Relaxed structures from a DFT study of Ti on W's site in free-standing monolayer 2H-WS2

They can include metastable forms and reference structures, such as a clean host or a free molecule. Learned potentials proposed many of the starting structures, and made any amorphous part.

A slab (S72TiW35, charge +2), relaxed in r2SCAN+rVV10:
108
Lattice="19.0199 0 0 -9.5099 16.4717 0 0 0 19" pbc="T T F"
S 6.346 1.833 7.936
S 9.509 1.827 7.932
S 12.672 1.833 7.936
S -1.595 4.621 7.928
S 1.594 4.622 7.928
S 4.759 4.572 7.938
S 7.923 4.576 7.936
S 11.096 4.576 7.936
S 14.259 4.573 7.938
S -3.172 7.333 7.934
S -0.001 7.334 7.935
S 3.171 7.332 7.934
S 6.344 7.321 7.934
S 9.509 7.314 7.934
S 12.674 7.321 7.934
S -4.748 10.055 7.931
S -1.586 10.069 7.932
S 1.585 10.069 7.932
S 4.747 10.055 7.931
S 7.919 10.06 7.937
S 11.1 10.06 7.937
S -6.326 12.791 7.943
S -3.154 12.802 7.932
S -0.001 12.803 7.931
S 3.152 12.802 7.932
S 6.324 12.791 7.943
S 9.509 12.798 7.938
S -4.717 15.536 7.933
S 4.715 15.536 7.933
S -1.579 15.553 7.935
S 1.577 15.553 7.935
S 3.154 1.828 7.951
S 15.864 1.829 7.95
S -0.001 1.866 7.978
S -7.884 15.543 7.963
S 7.882 15.543 7.963
W 6.353 0.006 9.5
W 12.666 0.005 9.499
W 4.747 2.734 9.5
W 7.931 2.744 9.5
W 11.087 2.744 9.5
W 14.27 2.734 9.499
W -1.587 2.818 9.5
W 1.585 2.82 9.5
W -0.001 5.506 9.5
W 3.182 5.505 9.5
W 6.339 5.496 9.5
W 9.509 5.486 9.5
W 12.68 5.495 9.5
W 15.836 5.505 9.5
W -1.585 8.246 9.5
W 1.584 8.247 9.5
W 4.756 8.233 9.5
W 7.929 8.232 9.5
W 11.089 8.232 9.5
W 14.262 8.233 9.5
W -6.325 10.962 9.5
W -3.169 10.977 9.5
W -0.001 10.977 9.5
W 3.168 10.977 9.499
W 6.324 10.962 9.5
W 9.509 10.974 9.5
W -4.735 13.709 9.5
W -1.575 13.72 9.5
W 1.574 13.72 9.499
W 4.733 13.71 9.499
W 7.917 13.709 9.5
W 11.102 13.709 9.5
W -6.286 16.436 9.5
W 6.286 16.438 9.499
Ti 9.509 16.436 9.5
W -0.001 16.469 9.5
S 3.154 1.828 11.049
S 15.864 1.829 11.049
S -0.001 1.866 11.022
S -7.884 15.543 11.037
S 7.882 15.543 11.036
S 6.346 1.833 11.064
S 9.509 1.827 11.068
S 12.672 1.833 11.064
S -1.596 4.621 11.071
S 1.594 4.622 11.072
S 4.759 4.573 11.062
S 7.923 4.576 11.064
S 11.096 4.576 11.064
S 14.259 4.573 11.061
S -3.172 7.333 11.065
S -0.001 7.334 11.065
S 3.171 7.333 11.065
S 6.344 7.321 11.066
S 9.509 7.314 11.066
S 12.674 7.321 11.066
S -4.748 10.055 11.069
S -1.586 10.069 11.067
S 1.585 10.069 11.067
S 4.746 10.055 11.068
S 7.919 10.06 11.063
S 11.1 10.06 11.063
S -6.326 12.791 11.057
S -3.154 12.802 11.068
S -0.001 12.803 11.068
S 3.153 12.802 11.067
S 6.324 12.791 11.056
S 9.509 12.798 11.061
S -4.717 15.535 11.067
S 4.715 15.536 11.066
S -1.579 15.553 11.064
S 1.577 15.553 11.064

A slab (S72TiW35, charge +2, net moment 2 μB), relaxed in r2SCAN+rVV10:
108
Lattice="19.0199 0 0 -9.5099 16.4717 0 0 0 19" pbc="T T F"
S 3.167 1.827 7.947
S 6.346 1.833 7.937
S 9.51 1.832 7.933
S 12.676 1.834 7.937
S 15.858 1.826 7.948
S -1.591 4.616 7.933
S 1.594 4.613 7.933
S 4.76 4.578 7.937
S 7.927 4.577 7.936
S 11.095 4.576 7.937
S 14.26 4.578 7.937
S -3.172 7.331 7.935
S 0.001 7.337 7.934
S 3.174 7.331 7.934
S 6.343 7.32 7.933
S 9.51 7.319 7.936
S 12.679 7.32 7.933
S -4.747 10.059 7.934
S -1.581 10.068 7.932
S 1.583 10.068 7.932
S 4.748 10.058 7.934
S 7.925 10.061 7.937
S 11.096 10.06 7.937
S -6.31 12.786 7.933
S -3.155 12.803 7.934
S 0 12.808 7.932
S 3.156 12.803 7.934
S 6.312 12.786 7.933
S 9.511 12.816 7.947
S -4.718 15.544 7.933
S 4.717 15.543 7.933
S -1.574 15.554 7.934
S 1.575 15.554 7.935
S 0 1.871 7.967
S -7.888 15.536 7.965
S 7.89 15.537 7.967
W 6.357 0.001 9.5
W 9.511 0.002 9.5
W 12.663 0.004 9.5
W 4.753 2.743 9.5
W 7.931 2.746 9.5
W 11.09 2.744 9.5
W 14.273 2.741 9.5
W -1.586 2.803 9.499
W 1.586 2.798 9.499
W 0.002 5.511 9.5
W 3.181 5.506 9.5
W 6.342 5.494 9.5
W 9.511 5.49 9.5
W 12.679 5.496 9.5
W 15.839 5.504 9.5
W -4.756 8.235 9.5
W -1.585 8.246 9.5
W 1.586 8.245 9.5
W 4.758 8.235 9.5
W 7.924 8.233 9.5
W 11.097 8.231 9.5
W -6.332 10.966 9.5
W -3.163 10.975 9.5
W 0.001 10.981 9.5
W 3.163 10.976 9.5
W 6.333 10.964 9.5
W 9.511 10.985 9.5
W -7.88 13.695 9.499
W -4.736 13.716 9.5
W -1.576 13.724 9.5
W 1.577 13.722 9.5
W 4.739 13.715 9.5
W 7.88 13.699 9.499
W -6.29 16.449 9.499
W 6.289 16.444 9.499
Ti -9.503 16.467 9.499
S 0 1.87 11.031
S -7.888 15.536 11.033
S 7.891 15.537 11.031
S 3.166 1.827 11.052
S 6.346 1.833 11.063
S 9.51 1.832 11.067
S 12.676 1.833 11.063
S 15.858 1.826 11.05
S -1.591 4.615 11.066
S 1.594 4.613 11.066
S 4.76 4.578 11.063
S 7.927 4.577 11.064
S 11.095 4.576 11.064
S 14.261 4.578 11.063
S -3.172 7.331 11.065
S 0.001 7.337 11.066
S 3.173 7.331 11.066
S 6.342 7.32 11.067
S 9.51 7.319 11.065
S 12.679 7.32 11.067
S -4.747 10.059 11.066
S -1.581 10.068 11.068
S 1.583 10.068 11.067
S 4.748 10.058 11.066
S 7.925 10.061 11.063
S 11.096 10.06 11.063
S -6.31 12.787 11.066
S -3.155 12.803 11.065
S 0 12.808 11.068
S 3.157 12.803 11.066
S 6.312 12.786 11.066
S 9.511 12.817 11.052
S -4.718 15.544 11.066
S 4.718 15.543 11.066
S -1.574 15.554 11.066
S 1.576 15.554 11.065

A slab (S72TiW35), relaxed in r2SCAN+rVV10:
108
Lattice="19.0199 0 0 -9.5099 16.4717 0 0 0 19" pbc="T T F"
S 3.167 1.828 7.946
S 6.344 1.831 7.939
S 9.511 1.832 7.937
S 12.678 1.831 7.939
S 15.856 1.827 7.947
S -1.59 4.612 7.939
S 1.592 4.611 7.939
S 4.758 4.578 7.939
S 7.927 4.576 7.937
S 11.095 4.576 7.937
S 14.264 4.577 7.939
S -3.171 7.331 7.935
S 0.001 7.339 7.934
S 3.173 7.331 7.934
S 6.342 7.32 7.937
S 9.511 7.32 7.937
S 12.68 7.32 7.937
S -4.746 10.059 7.934
S -1.581 10.068 7.934
S 1.583 10.068 7.935
S 4.748 10.059 7.934
S 7.925 10.063 7.939
S 11.097 10.063 7.939
S -6.311 12.788 7.939
S -3.153 12.802 7.934
S 0.001 12.808 7.934
S 3.156 12.802 7.934
S 6.313 12.788 7.939
S 9.511 12.816 7.946
S -4.72 15.544 7.939
S 4.721 15.544 7.939
S -1.574 15.553 7.934
S 1.576 15.553 7.935
S 0.001 1.875 7.974
S -7.886 15.534 7.973
S 7.888 15.534 7.974
Ti 0.002 -0.001 9.501
W 9.511 0 9.5
W 12.661 -0.001 9.5
W 4.752 2.743 9.5
W 7.928 2.746 9.5
W 11.095 2.746 9.5
W 14.27 2.743 9.5
W -1.587 2.79 9.5
W 1.59 2.788 9.501
W -3.178 5.508 9.5
W 0.001 5.518 9.5
W 3.179 5.509 9.5
W 6.343 5.491 9.5
W 9.511 5.491 9.5
W 12.68 5.491 9.5
W -4.754 8.236 9.5
W -1.584 8.244 9.5
W 1.586 8.244 9.5
W 4.755 8.236 9.5
W 7.926 8.234 9.5
W 11.096 8.234 9.5
W -6.328 10.965 9.5
W -3.162 10.977 9.5
W 0.001 10.981 9.5
W 3.164 10.977 9.5
W 6.33 10.965 9.5
W 9.511 10.985 9.5
W -7.889 13.701 9.5
W -4.731 13.713 9.5
W -1.577 13.723 9.5
W 1.579 13.723 9.5
W 4.733 13.713 9.5
W 7.891 13.701 9.5
W -6.299 16.454 9.5
W -3.15 16.47 9.5
W 6.3 16.453 9.501
S 0.001 1.875 11.027
S -7.885 15.534 11.028
S 7.887 15.534 11.027
S 3.168 1.828 11.055
S 6.344 1.831 11.061
S 9.511 1.832 11.063
S 12.678 1.831 11.061
S 15.856 1.827 11.054
S -1.59 4.613 11.062
S 1.592 4.612 11.061
S 4.758 4.578 11.061
S 7.927 4.576 11.063
S 11.095 4.576 11.063
S 14.264 4.578 11.061
S -3.171 7.332 11.065
S 0.001 7.339 11.066
S 3.173 7.332 11.066
S 6.342 7.32 11.063
S 9.511 7.32 11.063
S 12.68 7.32 11.063
S -4.746 10.059 11.065
S -1.581 10.068 11.065
S 1.583 10.068 11.065
S 4.748 10.059 11.066
S 7.925 10.063 11.061
S 11.097 10.063 11.061
S -6.311 12.788 11.061
S -3.153 12.802 11.066
S 0.001 12.808 11.065
S 3.155 12.802 11.066
S 6.313 12.788 11.061
S 9.511 12.815 11.055
S -4.72 15.544 11.061
S 4.721 15.543 11.062
S -1.574 15.553 11.065
S 1.576 15.553 11.065

A slab (S72TiW35, net moment 2 μB), relaxed in r2SCAN+rVV10:
108
Lattice="19.0199 0 0 -9.5099 16.4717 0 0 0 19" pbc="T T F"
S 3.176 1.832 7.935
S 6.344 1.83 7.938
S 9.51 1.831 7.936
S 12.68 1.832 7.938
S 15.857 1.823 7.949
S -1.587 4.605 7.932
S 1.591 4.59 7.94
S 4.757 4.579 7.937
S 7.927 4.576 7.936
S 11.095 4.575 7.937
S 14.264 4.578 7.936
S -3.17 7.327 7.936
S 0.002 7.331 7.934
S 3.172 7.326 7.934
S 6.341 7.319 7.936
S 9.51 7.321 7.938
S 12.681 7.321 7.936
S -4.749 10.062 7.936
S -1.581 10.067 7.934
S 1.583 10.065 7.935
S 4.749 10.06 7.936
S 7.927 10.064 7.938
S 11.096 10.064 7.936
S -6.313 12.793 7.931
S -3.16 12.807 7.935
S -0.001 12.809 7.935
S 3.16 12.805 7.937
S 6.313 12.79 7.928
S 4.725 15.544 7.929
S -4.739 15.554 7.939
S -1.579 15.554 7.934
S 1.577 15.554 7.935
S -0.006 1.862 7.951
S 9.508 12.823 7.951
S -7.899 15.534 7.951
S 7.899 15.54 7.962
Ti 0.022 0.01 9.499
W 3.188 0.006 9.499
W 9.509 0 9.5
W 4.756 2.746 9.5
W 7.927 2.747 9.5
W 11.093 2.744 9.5
W 14.269 2.747 9.5
W -1.577 2.792 9.499
W 1.598 2.756 9.499
W -3.175 5.499 9.5
W 0 5.507 9.5
W 3.175 5.503 9.5
W 6.343 5.49 9.5
W 9.511 5.491 9.5
W 12.68 5.492 9.5
W -4.754 8.236 9.5
W -1.583 8.242 9.5
W 1.587 8.239 9.5
W 4.755 8.234 9.5
W 7.924 8.235 9.5
W 11.097 8.235 9.5
W -6.335 10.972 9.5
W -3.163 10.979 9.5
W 0.001 10.981 9.5
W 3.165 10.976 9.5
W 6.333 10.971 9.5
W 9.514 10.983 9.5
W -7.876 13.707 9.5
W -4.74 13.718 9.5
W -1.581 13.726 9.5
W 1.578 13.724 9.5
W 4.743 13.719 9.5
W 7.875 13.695 9.5
W 6.29 16.447 9.5
W -3.156 16.468 9.5
W 3.158 16.469 9.5
S -0.006 1.862 11.047
S 9.508 12.823 11.049
S -7.899 15.534 11.048
S 7.899 15.541 11.037
S 3.176 1.832 11.064
S 6.344 1.83 11.061
S 9.51 1.831 11.063
S 12.68 1.832 11.061
S 15.857 1.823 11.05
S -1.587 4.605 11.067
S 1.591 4.59 11.059
S 4.757 4.579 11.062
S 7.927 4.576 11.063
S 11.095 4.575 11.062
S 14.264 4.578 11.064
S -3.17 7.327 11.063
S 0.002 7.331 11.065
S 3.172 7.326 11.066
S 6.341 7.319 11.063
S 9.51 7.321 11.062
S 12.681 7.321 11.064
S -4.749 10.062 11.063
S -1.581 10.067 11.065
S 1.583 10.065 11.065
S 4.749 10.06 11.064
S 7.927 10.064 11.062
S 11.096 10.064 11.064
S -6.313 12.793 11.069
S -3.159 12.807 11.065
S -0.001 12.809 11.064
S 3.16 12.805 11.063
S 6.313 12.79 11.072
S 4.725 15.544 11.071
S -4.739 15.554 11.06
S -1.579 15.555 11.066
S 1.577 15.554 11.064

A slab (S72TiW35, charge +1, net moment 1 μB), relaxed in r2SCAN+rVV10:
108
Lattice="19.0199 0 0 -9.5099 16.4717 0 0 0 19" pbc="T T F"
S 3.167 1.823 7.948
S 6.344 1.833 7.938
S 9.512 1.831 7.935
S 12.677 1.83 7.938
S 15.854 1.828 7.947
S -1.59 4.608 7.936
S 1.592 4.611 7.933
S 4.76 4.578 7.936
S 7.927 4.575 7.936
S 11.094 4.576 7.937
S 14.263 4.578 7.938
S -3.172 7.33 7.935
S 0.002 7.336 7.934
S 3.173 7.328 7.935
S 6.342 7.32 7.935
S 9.512 7.319 7.937
S 12.68 7.318 7.935
S -4.747 10.059 7.935
S -1.582 10.066 7.934
S 1.583 10.067 7.934
S 4.75 10.059 7.935
S 7.925 10.06 7.937
S 11.095 10.061 7.938
S -6.311 12.786 7.932
S -3.157 12.804 7.936
S 0.002 12.808 7.934
S 3.158 12.802 7.935
S 6.313 12.788 7.934
S 9.514 12.817 7.949
S -4.718 15.543 7.931
S 4.724 15.545 7.937
S -1.575 15.553 7.935
S 1.576 15.554 7.935
S 0.004 1.869 7.965
S -7.89 15.537 7.965
S 7.893 15.534 7.965
W 6.357 -0.001 9.5
W 9.51 0.001 9.5
W 12.663 0 9.501
W 4.753 2.745 9.5
W 7.93 2.745 9.5
W 11.094 2.746 9.5
W 14.268 2.743 9.5
W -1.588 2.791 9.5
W 1.586 2.797 9.5
W -3.178 5.505 9.5
W 0.002 5.511 9.5
W 3.18 5.502 9.5
W 6.343 5.492 9.5
W 9.51 5.49 9.5
W 12.679 5.491 9.5
W -4.756 8.235 9.5
W -1.585 8.242 9.5
W 1.587 8.244 9.5
W 4.757 8.235 9.5
W 7.925 8.232 9.5
W 11.098 8.231 9.5
W -6.331 10.967 9.5
W -3.163 10.975 9.5
W 0 10.981 9.5
W 3.164 10.975 9.5
W 6.335 10.966 9.501
W 9.509 10.982 9.5
W -7.878 13.691 9.5
W -4.74 13.717 9.5
W -1.576 13.723 9.5
W 1.58 13.723 9.5
W 4.738 13.714 9.501
W 7.881 13.7 9.501
W -6.286 16.448 9.5
Ti -9.504 16.469 9.501
W 6.299 16.451 9.501
S 0.004 1.869 11.036
S -7.89 15.537 11.036
S 7.894 15.534 11.036
S 3.168 1.823 11.052
S 6.344 1.832 11.062
S 9.512 1.831 11.066
S 12.676 1.831 11.063
S 15.854 1.828 11.054
S -1.59 4.609 11.064
S 1.592 4.611 11.067
S 4.76 4.578 11.063
S 7.927 4.575 11.064
S 11.094 4.576 11.064
S 14.263 4.578 11.063
S -3.172 7.33 11.066
S 0.002 7.336 11.066
S 3.173 7.328 11.065
S 6.342 7.319 11.065
S 9.512 7.319 11.064
S 12.68 7.318 11.066
S -4.747 10.059 11.066
S -1.582 10.066 11.066
S 1.582 10.067 11.067
S 4.75 10.059 11.065
S 7.925 10.06 11.064
S 11.095 10.061 11.062
S -6.31 12.786 11.069
S -3.157 12.804 11.064
S 0.001 12.808 11.066
S 3.157 12.802 11.066
S 6.313 12.787 11.068
S 9.515 12.816 11.053
S -4.718 15.543 11.069
S 4.724 15.545 11.065
S -1.575 15.553 11.065
S 1.576 15.554 11.066

A slab (S72TiW35, charge +1, net moment 3 μB), relaxed in r2SCAN+rVV10:
108
Lattice="19.0199 0 0 -9.5099 16.4717 0 0 0 19" pbc="T T F"
S 3.164 1.826 7.948
S 6.343 1.832 7.937
S 9.51 1.831 7.934
S 12.676 1.832 7.936
S 15.856 1.826 7.948
S -1.591 4.605 7.93
S 1.59 4.605 7.93
S 4.758 4.576 7.937
S 7.926 4.575 7.936
S 11.094 4.575 7.936
S 14.261 4.577 7.936
S -3.172 7.327 7.935
S 0 7.331 7.936
S 3.172 7.327 7.935
S 6.341 7.319 7.934
S 9.51 7.319 7.936
S 12.679 7.32 7.933
S -4.75 10.06 7.935
S -1.583 10.066 7.933
S 1.583 10.066 7.933
S 4.75 10.06 7.935
S 7.925 10.061 7.936
S 11.095 10.061 7.936
S -6.316 12.791 7.93
S -3.161 12.805 7.936
S 0 12.808 7.933
S 3.161 12.805 7.935
S 6.317 12.791 7.929
S 9.51 12.818 7.947
S -4.726 15.545 7.93
S 4.726 15.546 7.929
S -1.578 15.554 7.935
S 1.578 15.554 7.935
S 0 1.863 7.955
S -7.896 15.539 7.956
S 7.896 15.54 7.955
Ti 0 -0.001 9.501
W 6.352 0 9.5
W 9.51 0.001 9.5
W 12.668 0 9.499
W 4.754 2.744 9.501
W 7.928 2.744 9.5
W 11.091 2.744 9.499
W 14.265 2.745 9.499
W -1.587 2.796 9.5
W 1.587 2.796 9.501
W -3.177 5.5 9.5
W 0 5.502 9.5
W 3.176 5.499 9.5
W 6.341 5.493 9.5
W 9.51 5.49 9.499
W 12.678 5.493 9.499
W -1.586 8.242 9.5
W 1.586 8.242 9.5
W 4.757 8.234 9.5
W 7.923 8.232 9.499
W 11.097 8.232 9.499
W 14.263 8.234 9.499
W -6.335 10.97 9.5
W -3.165 10.976 9.5
W 0 10.98 9.5
W 3.165 10.976 9.5
W 6.335 10.97 9.499
W 9.51 10.981 9.5
W -7.881 13.698 9.5
W -4.744 13.72 9.5
W -1.578 13.723 9.5
W 1.579 13.723 9.499
W 4.744 13.72 9.499
W 7.882 13.698 9.5
W -6.294 16.447 9.501
W 6.294 16.447 9.5
S 0 1.863 11.045
S -7.896 15.539 11.046
S 7.896 15.539 11.046
S 3.164 1.826 11.053
S 6.344 1.832 11.064
S 9.51 1.831 11.065
S 12.676 1.832 11.063
S 15.855 1.826 11.052
S -1.591 4.605 11.071
S 1.59 4.605 11.071
S 4.759 4.577 11.064
S 7.926 4.575 11.063
S 11.094 4.575 11.063
S 14.261 4.577 11.063
S -3.172 7.327 11.064
S 0 7.331 11.064
S 3.172 7.327 11.065
S 6.341 7.319 11.065
S 9.51 7.319 11.063
S 12.678 7.319 11.065
S -4.75 10.06 11.064
S -1.583 10.067 11.066
S 1.583 10.067 11.066
S 4.75 10.06 11.064
S 7.925 10.061 11.063
S 11.095 10.061 11.063
S -6.316 12.791 11.07
S -3.16 12.805 11.064
S 0 12.808 11.066
S 3.161 12.805 11.064
S 6.316 12.791 11.07
S 9.51 12.817 11.052
S -4.726 15.545 11.071
S 4.726 15.545 11.07
S -1.577 15.554 11.065
S 1.578 15.554 11.064

A slab (S72TiW35, charge +1, net moment 1 μB), relaxed in HSE06:
108
Lattice="18.9535 0 0 -9.4768 16.4142 0 0 0 19" pbc="T T F"
S 6.322 1.827 7.942
S 9.478 1.826 7.939
S 12.631 1.825 7.941
S -1.586 4.595 7.937
S 1.586 4.596 7.934
S 4.743 4.563 7.94
S 7.899 4.56 7.941
S 11.055 4.56 7.941
S 14.212 4.563 7.941
S -3.162 7.304 7.939
S 0.001 7.31 7.939
S 3.162 7.303 7.939
S 6.319 7.294 7.939
S 9.478 7.293 7.941
S 12.634 7.293 7.939
S -4.732 10.024 7.939
S -1.577 10.032 7.938
S 1.577 10.032 7.938
S 4.733 10.024 7.939
S 7.897 10.025 7.94
S 11.056 10.025 7.942
S -6.287 12.741 7.932
S 6.289 12.742 7.934
S -3.147 12.76 7.941
S 0.001 12.764 7.938
S 3.146 12.759 7.939
S -4.701 15.488 7.932
S -1.57 15.5 7.939
S 1.57 15.5 7.939
S 4.704 15.49 7.937
S 3.156 1.817 7.954
S 15.798 1.822 7.952
S 0.002 1.862 7.968
S 9.482 12.772 7.954
S -7.863 15.482 7.969
S 7.865 15.481 7.968
W 6.333 -0.001 9.5
W 9.477 0.002 9.5
W 12.619 0 9.5
W 4.739 2.738 9.5
W 7.902 2.736 9.5
W 11.054 2.737 9.5
W 14.216 2.735 9.5
W -1.585 2.79 9.5
W 1.58 2.795 9.5
W -3.167 5.486 9.5
W 0.002 5.49 9.5
W 3.168 5.482 9.5
W 6.32 5.473 9.5
W 9.477 5.471 9.5
W 12.634 5.473 9.5
W -1.58 8.214 9.5
W 1.581 8.215 9.5
W 4.74 8.206 9.5
W 7.897 8.204 9.5
W 11.058 8.203 9.5
W 14.213 8.206 9.5
W -6.31 10.93 9.5
W -3.153 10.937 9.5
W 0 10.943 9.5
W 3.153 10.938 9.5
W 6.313 10.929 9.5
W 9.475 10.941 9.5
W -7.845 13.637 9.5
W 7.847 13.649 9.5
W -4.725 13.671 9.5
W -1.571 13.676 9.5
W 1.573 13.676 9.5
W 4.723 13.667 9.5
Ti -9.47 16.41 9.5
W -6.256 16.388 9.5
W 6.268 16.391 9.5
S 3.156 1.817 11.046
S 15.798 1.822 11.048
S 0.002 1.862 11.031
S 9.481 12.772 11.046
S -7.863 15.483 11.031
S 7.865 15.481 11.031
S 6.322 1.827 11.058
S 9.478 1.826 11.061
S 12.631 1.825 11.058
S -1.586 4.596 11.063
S 1.586 4.596 11.066
S 4.743 4.563 11.059
S 7.899 4.56 11.059
S 11.055 4.56 11.059
S 14.212 4.563 11.058
S -3.162 7.304 11.061
S 0.001 7.31 11.06
S 3.162 7.303 11.06
S 6.319 7.294 11.06
S 9.477 7.293 11.059
S 12.634 7.293 11.061
S -4.731 10.023 11.06
S -1.577 10.032 11.061
S 1.577 10.032 11.062
S 4.733 10.024 11.06
S 7.896 10.025 11.059
S 11.056 10.025 11.058
S -6.287 12.741 11.068
S 6.289 12.743 11.065
S -3.147 12.76 11.059
S 0.001 12.764 11.061
S 3.146 12.758 11.06
S -4.701 15.488 11.068
S -1.57 15.5 11.06
S 1.57 15.5 11.061
S 4.704 15.49 11.063

A slab (S72TiW35, charge +1, net moment 3 μB), relaxed in HSE06:
108
Lattice="18.9535 0 0 -9.4768 16.4142 0 0 0 19" pbc="T T F"
S 6.323 1.826 7.94
S 9.477 1.825 7.939
S 12.632 1.826 7.942
S -1.585 4.593 7.931
S 1.585 4.593 7.93
S 4.743 4.562 7.939
S 7.899 4.56 7.941
S 11.055 4.56 7.942
S 14.211 4.562 7.941
S -3.161 7.302 7.94
S 0 7.307 7.94
S 3.162 7.302 7.939
S 6.319 7.294 7.938
S 9.477 7.294 7.941
S 12.635 7.294 7.939
S -4.733 10.025 7.94
S -1.577 10.032 7.938
S 1.578 10.032 7.938
S 4.734 10.025 7.94
S 7.897 10.026 7.94
S 11.056 10.026 7.94
S -6.291 12.745 7.931
S 6.291 12.745 7.932
S -3.149 12.761 7.941
S 0 12.764 7.938
S 3.149 12.761 7.941
S -4.706 15.49 7.93
S -1.571 15.501 7.94
S 1.572 15.501 7.941
S 4.707 15.49 7.932
S 3.153 1.82 7.953
S 15.8 1.82 7.956
S 0 1.857 7.961
S 9.477 12.773 7.955
S -7.868 15.485 7.961
S 7.867 15.486 7.962
Ti 0 0 9.5
W 6.329 0.001 9.499
W 9.477 0.003 9.5
W 12.625 0.001 9.501
W 4.741 2.737 9.498
W 7.901 2.735 9.499
W 11.053 2.735 9.5
W 14.213 2.737 9.501
W -1.582 2.797 9.5
W 1.583 2.797 9.499
W -3.165 5.481 9.5
W 0 5.484 9.499
W 3.165 5.481 9.499
W 6.319 5.474 9.499
W 9.477 5.471 9.5
W 12.634 5.474 9.5
W -1.581 8.214 9.5
W 1.581 8.214 9.499
W 4.741 8.206 9.499
W 7.896 8.204 9.499
W 11.058 8.204 9.5
W 14.213 8.205 9.5
W -6.313 10.933 9.5
W -3.153 10.938 9.5
W 0 10.943 9.5
W 3.154 10.938 9.5
W 6.313 10.933 9.5
W 9.477 10.94 9.5
W -7.846 13.645 9.499
W 7.846 13.645 9.5
W -4.727 13.672 9.499
W -1.572 13.676 9.5
W 1.573 13.676 9.5
W 4.728 13.672 9.501
W -6.264 16.386 9.499
W 6.264 16.386 9.501
S 3.154 1.821 11.043
S 15.801 1.821 11.046
S 0.001 1.858 11.038
S 9.477 12.773 11.045
S -7.867 15.485 11.038
S 7.869 15.485 11.039
S 6.322 1.826 11.058
S 9.476 1.825 11.061
S 12.631 1.826 11.06
S -1.584 4.593 11.069
S 1.585 4.593 11.068
S 4.743 4.562 11.058
S 7.898 4.56 11.058
S 11.055 4.56 11.059
S 14.211 4.562 11.06
S -3.161 7.302 11.06
S 0.001 7.307 11.059
S 3.162 7.302 11.059
S 6.319 7.294 11.06
S 9.477 7.294 11.058
S 12.635 7.295 11.061
S -4.733 10.025 11.06
S -1.577 10.032 11.062
S 1.578 10.032 11.061
S 4.734 10.025 11.059
S 7.897 10.026 11.059
S 11.056 10.026 11.059
S -6.291 12.745 11.068
S 6.292 12.745 11.069
S -3.149 12.761 11.059
S 0 12.764 11.062
S 3.149 12.76 11.06
S -4.707 15.49 11.068
S -1.572 15.501 11.06
S 1.572 15.501 11.061
S 4.707 15.49 11.07

A slab (S72TiW35, charge +1, net moment 1 μB), relaxed in HSE06:
108
Lattice="18.9535 0 0 -9.4768 16.4142 0 0 0 19" pbc="T T F"
S 6.323 1.825 7.94
S 9.477 1.825 7.939
S 12.63 1.825 7.94
S -1.586 4.597 7.932
S 1.586 4.597 7.932
S 4.743 4.561 7.942
S 7.898 4.56 7.941
S 11.055 4.56 7.941
S 14.21 4.561 7.941
S -3.162 7.303 7.939
S 0 7.307 7.941
S 3.162 7.303 7.94
S 6.32 7.294 7.939
S 9.477 7.293 7.941
S 12.633 7.294 7.939
S -4.732 10.023 7.939
S -1.577 10.032 7.938
S 1.578 10.032 7.938
S 4.732 10.023 7.939
S 7.896 10.026 7.941
S 11.057 10.026 7.941
S -6.289 12.743 7.937
S 6.29 12.743 7.936
S -3.145 12.759 7.94
S 0 12.763 7.938
S 3.146 12.759 7.939
S -4.703 15.488 7.934
S -1.571 15.5 7.94
S 1.571 15.5 7.939
S 4.704 15.489 7.933
S 3.152 1.823 7.955
S 15.802 1.824 7.954
S 0.001 1.861 7.969
S 9.478 12.77 7.953
S -7.862 15.484 7.97
S 7.864 15.485 7.969
Ti 0.001 0.007 9.5
W 6.332 0.001 9.5
W 9.477 0.001 9.499
W 12.622 0.002 9.499
W 4.74 2.734 9.5
W 7.9 2.736 9.5
W 11.053 2.736 9.499
W 14.214 2.734 9.499
W -1.588 2.8 9.5
W 1.588 2.8 9.5
W -3.166 5.483 9.5
W 0 5.485 9.5
W 3.166 5.483 9.5
W 6.32 5.474 9.5
W 9.477 5.471 9.5
W 12.633 5.474 9.5
W -1.581 8.214 9.5
W 1.582 8.214 9.5
W 4.74 8.205 9.5
W 7.897 8.204 9.5
W 11.057 8.204 9.5
W 14.213 8.205 9.5
W -6.31 10.928 9.5
W -3.153 10.938 9.5
W 0 10.942 9.5
W 3.154 10.938 9.5
W 6.31 10.928 9.5
W 9.477 10.943 9.5
W -7.851 13.645 9.5
W 7.852 13.646 9.5
W -4.721 13.67 9.5
W -1.571 13.675 9.5
W 1.573 13.675 9.499
W 4.721 13.67 9.499
W -6.265 16.384 9.501
W 6.267 16.385 9.499
S 3.152 1.823 11.046
S 15.802 1.824 11.045
S 0 1.861 11.031
S 9.477 12.77 11.048
S -7.863 15.484 11.031
S 7.864 15.485 11.031
S 6.323 1.825 11.06
S 9.477 1.825 11.06
S 12.63 1.825 11.059
S -1.586 4.597 11.068
S 1.586 4.597 11.068
S 4.743 4.561 11.058
S 7.898 4.56 11.059
S 11.055 4.56 11.058
S 14.21 4.561 11.058
S -3.162 7.303 11.06
S 0 7.307 11.059
S 3.162 7.303 11.061
S 6.32 7.294 11.061
S 9.477 7.293 11.059
S 12.633 7.294 11.061
S -4.732 10.023 11.06
S -1.577 10.032 11.061
S 1.578 10.032 11.061
S 4.732 10.023 11.061
S 7.896 10.026 11.059
S 11.057 10.026 11.059
S -6.289 12.742 11.064
S 6.29 12.743 11.063
S -3.145 12.759 11.06
S 0.001 12.763 11.061
S 3.146 12.759 11.06
S -4.702 15.488 11.067
S -1.57 15.5 11.06
S 1.572 15.501 11.059
S 4.704 15.489 11.065
